Relaxed surfaces of Ba2ZnWO6 (Fm-3m)

Miller indices refer to the conventional cell with roughly a = 8.1 Å. A slab's termination, or an adsorbate's site, needn't be the most stable one. Unless it was free, the lattice is the bulk crystal's, which may come from another functional.

A (111) slab (8 Ba, 24 O, 4 W and 4 Zn atoms), relaxed in r2SCAN+U:
40
Lattice="5.7479 0 0 0 9.9556 0 0 0 25.1863" pbc="T T F"
Zn 5.711 0.021 8.559
O 4.138 0.893 8.912
O 1.488 0.957 8.942
Ba 5.732 3.477 9.093
O 5.731 8.224 9.096
O 2.864 3.274 9.175
O 1.329 5.888 9.244
Ba 2.857 8.162 9.195
O 4.361 5.909 9.257
W 2.852 1.719 10.106
W 5.73 6.611 10.248
O 4.262 2.375 11.248
O 2.846 0.072 11.256
O 1.468 2.407 11.273
Ba 2.862 4.99 11.406
O 5.731 5.073 11.402
O 1.344 7.504 11.407
O 4.378 7.518 11.419
Ba 5.735 9.937 11.658
Zn 0.001 3.323 12.643
Zn 2.856 8.29 12.561
Ba 2.867 1.681 13.558
O 1.518 4.117 13.792
O 4.23 4.097 13.79
O 2.886 6.549 13.807
Ba -0.001 6.633 13.806
O 0.022 1.586 13.95
O 1.387 9.2 13.932
O 4.345 9.247 13.973
W 2.878 5.006 14.954
W 0.016 9.898 15.106
Ba 0.011 3.457 16.01
O 1.53 5.731 15.956
O 4.246 5.704 15.952
O 5.745 8.345 16.041
O 2.861 3.39 16.105
Ba 2.883 8.135 16.124
O 1.399 0.695 16.253
O 4.497 0.783 16.312
Zn 2.915 1.641 16.651

A (111) slab with H added as an adsorbate (8 Ba, 1 H, 24 O, 4 W and 4 Zn atoms, net moment 1 μB), relaxed in r2SCAN+U with the first 11 atoms held:
41
Lattice="5.7479 0 0 0 9.9556 0 0 0 25.1863" pbc="T T F"
Zn 5.681 0.021 7.3
O 4.074 0.841 7.623
O 1.426 0.999 7.705
Ba 5.72 3.479 7.827
O 0.019 8.227 7.843
O 2.891 3.267 7.906
Ba 2.848 8.159 7.933
O 1.319 5.871 7.983
O 4.35 5.929 7.998
W 2.839 1.716 8.842
W 5.731 6.61 8.99
O 2.812 0.079 10.007
O 1.483 2.438 10.024
O 4.271 2.354 9.966
Ba 2.86 4.976 10.142
O 1.352 7.497 10.149
O 4.388 7.524 10.145
O 5.721 5.07 10.151
Ba 5.724 9.931 10.407
Zn 2.891 8.291 11.333
Zn 0.008 3.331 11.394
Ba 2.866 1.671 12.308
O 2.844 6.514 12.485
Ba 5.747 6.633 12.457
O 5.709 1.594 12.647
O 1.532 4.095 12.587
O 4.242 4.117 12.554
O 4.259 9.14 12.708
O 1.303 9.142 12.769
W 2.894 5.059 13.705
W 5.705 0.008 13.832
O 4.269 5.866 14.643
O 1.523 5.774 14.694
Ba 0.027 3.47 14.757
O 2.967 3.494 14.924
Ba 2.798 8.256 14.914
O 4.398 0.748 15.022
O 1.353 0.799 15.041
H 5.529 7.39 15.058
O 0.054 8.318 15.136
Zn 2.873 1.723 15.411

A (111) slab with H added as an adsorbate (8 Ba, 1 H, 24 O, 4 W and 4 Zn atoms, net moment 1 μB), relaxed in r2SCAN+U with the first 11 atoms held:
41
Lattice="5.7479 0 0 0 9.9556 0 0 0 25.1863" pbc="T T F"
Zn 5.681 0.021 7.3
O 4.074 0.841 7.623
O 1.426 0.999 7.705
Ba 5.72 3.479 7.827
O 0.019 8.227 7.843
O 2.891 3.267 7.906
Ba 2.848 8.159 7.933
O 1.319 5.871 7.983
O 4.35 5.929 7.998
W 2.839 1.716 8.842
W 5.731 6.61 8.99
O 2.817 0.075 9.985
O 1.477 2.43 10.021
O 4.265 2.359 9.992
O 5.703 5.06 10.134
Ba 2.86 4.993 10.158
O 1.358 7.473 10.157
O 4.399 7.531 10.151
Ba 5.746 9.937 10.388
Zn 2.878 8.256 11.338
Zn 0.003 3.321 11.398
Ba 2.854 1.678 12.302
O 1.521 4.124 12.504
Ba 0.029 6.594 12.455
O 4.296 4.143 12.623
O 2.971 6.62 12.601
O 4.304 9.284 12.644
O 0.008 1.572 12.734
O 1.343 9.192 12.675
W 2.856 4.954 13.711
W 5.692 9.855 13.829
O 1.557 5.713 14.744
O 5.619 8.225 14.689
Ba 0.012 3.374 14.814
Ba 2.763 8.125 14.837
O 2.868 3.3 14.884
O 4.422 0.692 15.042
O 4.333 5.663 15.033
H 4.973 6.396 15.019
O 1.318 0.573 15.052
Zn 2.831 1.556 15.402

A (111) slab with H added as an adsorbate (8 Ba, 1 H, 24 O, 4 W and 4 Zn atoms, net moment 1 μB), relaxed in r2SCAN+U with the first 11 atoms held:
41
Lattice="5.7479 0 0 0 9.9556 0 0 0 25.1863" pbc="T T F"
Zn 5.681 0.021 7.3
O 4.074 0.841 7.623
O 1.426 0.999 7.705
Ba 5.72 3.479 7.827
O 0.019 8.227 7.843
O 2.891 3.267 7.906
Ba 2.848 8.159 7.933
O 1.319 5.871 7.983
O 4.35 5.929 7.998
W 2.839 1.716 8.842
W 5.731 6.61 8.99
O 2.827 0.066 9.995
O 4.28 2.348 9.957
O 1.484 2.425 10.029
Ba 2.861 4.977 10.147
O 5.715 5.075 10.133
O 1.353 7.488 10.14
O 4.403 7.543 10.166
Ba 5.723 9.952 10.351
Zn 2.874 8.249 11.274
Zn 0.008 3.345 11.375
Ba 2.904 1.718 12.4
O 4.241 4.15 12.472
O 1.501 4.158 12.512
Ba 0.012 6.582 12.534
O 2.887 6.575 12.55
O 1.358 9.139 12.596
O 5.678 1.601 12.717
O 4.327 9.293 12.804
W 2.89 4.984 13.702
W 0.145 9.895 13.753
O 2.925 3.329 14.688
O 1.556 5.726 14.714
O 4.265 5.72 14.68
O 1.502 0.807 14.756
Ba 0.012 3.486 14.802
Ba 2.982 8.115 14.899
O 0.001 8.504 14.911
O 4.515 0.889 15.261
Zn 2.763 1.796 15.913
H 4.949 0.569 16.062

A (111) slab with H added as an adsorbate (8 Ba, 1 H, 24 O, 4 W and 4 Zn atoms, net moment 1 μB), relaxed in r2SCAN+U with the first 11 atoms held:
41
Lattice="5.7479 0 0 0 9.9556 0 0 0 25.1863" pbc="T T F"
Zn 5.681 0.021 7.3
O 4.074 0.841 7.623
O 1.426 0.999 7.705
Ba 5.72 3.479 7.827
O 0.019 8.227 7.843
O 2.891 3.267 7.906
Ba 2.848 8.159 7.933
O 1.319 5.871 7.983
O 4.35 5.929 7.998
W 2.839 1.716 8.842
W 5.731 6.61 8.99
O 2.814 0.074 10.005
O 4.285 2.34 9.966
O 1.477 2.425 10.036
Ba 2.858 4.985 10.131
O 5.711 5.072 10.135
O 1.354 7.488 10.134
O 4.393 7.537 10.14
Ba 5.729 9.908 10.395
Zn 2.901 8.274 11.332
Zn 0.008 3.397 11.361
Ba 2.889 1.697 12.369
O 1.503 4.139 12.504
O 4.229 4.106 12.476
O 2.9 6.519 12.468
Ba 0.001 6.608 12.475
O 1.332 9.007 12.703
O 4.341 9.205 12.73
O 5.66 1.642 12.931
W 2.894 5 13.657
W 0.115 9.941 13.824
O 4.274 5.763 14.624
O 2.888 3.394 14.745
O 1.559 5.794 14.656
O 1.8 0.657 14.801
Ba 0.038 3.596 14.906
Ba 2.926 8.141 14.86
O 5.262 9.164 15.335
Zn 2.996 1.716 15.683
H 4.983 0.873 16.585
O 4.611 1.767 16.565

A (111) slab with H added as an adsorbate (8 Ba, 1 H, 24 O, 4 W and 4 Zn atoms, net moment 1 μB), relaxed in r2SCAN+U with the first 11 atoms held:
41
Lattice="5.7479 0 0 0 9.9556 0 0 0 25.1863" pbc="T T F"
Zn 5.681 0.021 7.3
O 4.074 0.841 7.623
O 1.426 0.999 7.705
Ba 5.72 3.479 7.827
O 0.019 8.227 7.843
O 2.891 3.267 7.906
Ba 2.848 8.159 7.933
O 1.319 5.871 7.983
O 4.35 5.929 7.998
W 2.839 1.716 8.842
W 5.731 6.61 8.99
O 2.82 0.071 10.01
O 1.482 2.436 10.021
O 4.278 2.35 9.967
Ba 2.862 4.975 10.149
O 5.713 5.07 10.138
O 1.348 7.487 10.144
O 4.387 7.529 10.146
Ba 5.743 9.921 10.365
Zn 0.007 3.385 11.348
Zn 2.863 8.275 11.325
Ba 2.881 1.715 12.421
O 1.493 4.134 12.543
O 4.25 4.108 12.535
O 2.883 6.519 12.494
Ba 5.742 6.62 12.455
O 0.022 1.537 12.61
O 1.345 9.106 12.731
O 4.405 9.131 12.739
W 2.873 5.02 13.715
W 0.015 0.093 13.79
O 2.866 3.389 14.749
O 1.514 5.814 14.685
O 4.252 5.782 14.679
O 1.414 0.804 14.825
O 4.391 0.836 14.837
Ba 0 3.525 14.851
Ba 2.9 8.258 14.891
H 0.07 7.453 15.06
O 5.739 8.418 15.099
Zn 2.883 1.734 15.86

A (111) slab (8 Ba, 24 O, 4 W and 4 Zn atoms), relaxed in r2SCAN+U with the first 11 atoms held:
40
Lattice="5.7479 0 0 0 9.9556 0 0 0 25.1863" pbc="T T F"
Zn 5.681 0.021 7.3
O 4.074 0.841 7.623
O 1.426 0.999 7.705
Ba 5.72 3.479 7.827
O 0.019 8.227 7.843
O 2.891 3.267 7.906
Ba 2.848 8.159 7.933
O 1.319 5.871 7.983
O 4.35 5.929 7.998
W 2.839 1.716 8.842
W 5.731 6.61 8.99
O 2.82 0.072 9.997
O 4.275 2.345 9.967
O 1.484 2.433 10.02
Ba 2.863 4.987 10.14
O 5.712 5.069 10.139
O 1.354 7.482 10.149
O 4.389 7.533 10.162
Ba 5.741 9.935 10.395
Zn 2.857 8.291 11.298
Zn 0.013 3.325 11.387
Ba 2.874 1.683 12.291
O 1.518 4.136 12.533
O 4.232 4.083 12.525
O 2.911 6.548 12.546
Ba 0.009 6.63 12.543
O 0.058 1.59 12.69
O 1.381 9.177 12.66
O 4.341 9.279 12.727
W 2.89 5.007 13.693
W 0.034 9.901 13.845
O 1.554 5.747 14.701
O 4.269 5.685 14.689
O 2.85 3.388 14.84
Ba 0.027 3.459 14.754
O 5.728 8.351 14.782
Ba 2.895 8.135 14.86
O 1.468 0.649 14.971
O 4.568 0.834 15.073
Zn 2.949 1.639 15.384
